Relaxed point defects in Zr2CN (R-3m)

Each is one defect in a periodic cell, named by the atoms that it adds and removes. Nearby atoms may have rearranged, and its site needn't be the most stable one. Unless it was free, the lattice is the bulk crystal's, which may come from another functional.

Bi in place of one Zr atom (BiC15N15Zr29), relaxed in PBEsol:
60
Lattice="4.8946 -6.5937 -5.3263 3.2631 -7.5357 5.3263 -8.1576 -0.942 -5.3263" pbc="T T T"
C -3.259 -7.533 -10.645
N -1.522 -8.535 -8.063
N -3.255 -5.525 -8.058
Zr -1.616 -10.379 -6.658
Zr 0.03 -7.533 -6.664
Zr -4.895 -4.683 -6.655
Bi -3.26 -7.533 -6.559
C -1.628 -12.242 -5.325
C -0.009 -9.41 -5.345
C -1.568 -6.554 -5.272
C 1.635 -6.592 -5.327
C -6.522 -3.767 -5.324
C -3.247 -3.775 -5.334
Zr 1.643 -14.123 -4.011
Zr 0.006 -11.279 -4.031
Zr 3.261 -11.302 -4.006
Zr -1.613 -8.484 -3.976
Zr 1.615 -8.486 -4.028
Zr 4.894 -8.476 -4.01
Zr 3.271 -5.651 -4.012
Zr -3.256 -5.629 -3.977
Zr 0.032 -5.639 -3.986
Zr -4.865 -2.831 -4.027
Zr -1.622 -2.822 -4.001
N 3.263 -13.186 -2.664
N -1.63 -10.358 -2.663
N 1.631 -10.356 -2.667
N 4.893 -10.353 -2.661
N 3.159 -7.598 -2.729
N -3.258 -7.534 -2.66
N 0.001 -7.531 -2.661
N -4.889 -4.71 -2.665
N -1.622 -4.711 -2.658
N 1.641 -4.711 -2.655
N -3.254 -1.882 -2.667
Zr 1.648 -12.221 -1.328
Zr 4.898 -12.245 -1.319
Zr -3.263 -9.415 -1.317
Zr 0.008 -9.417 -1.323
Zr 3.252 -9.438 -1.327
Zr -4.891 -6.595 -1.317
Zr -1.631 -6.591 -1.318
Zr 1.607 -6.6 -1.32
Zr -3.256 -3.765 -1.329
Zr -0.002 -3.763 -1.317
Zr -1.627 -0.94 -1.319
C 3.269 -11.303 0.004
C -1.626 -8.474 -0.003
C 1.64 -8.473 0.002
C -3.26 -5.65 -0.006
C 0.004 -5.649 0.005
C -1.628 -2.822 -0.004
C 4.894 -8.544 0.057
C 3.209 -5.617 0.061
Zr 4.903 -10.387 1.344
Zr 0.001 -7.533 1.323
Zr 1.606 -4.693 1.343
Zr 3.247 -7.545 1.353
N 3.271 -9.419 2.67
N 1.634 -6.591 2.666
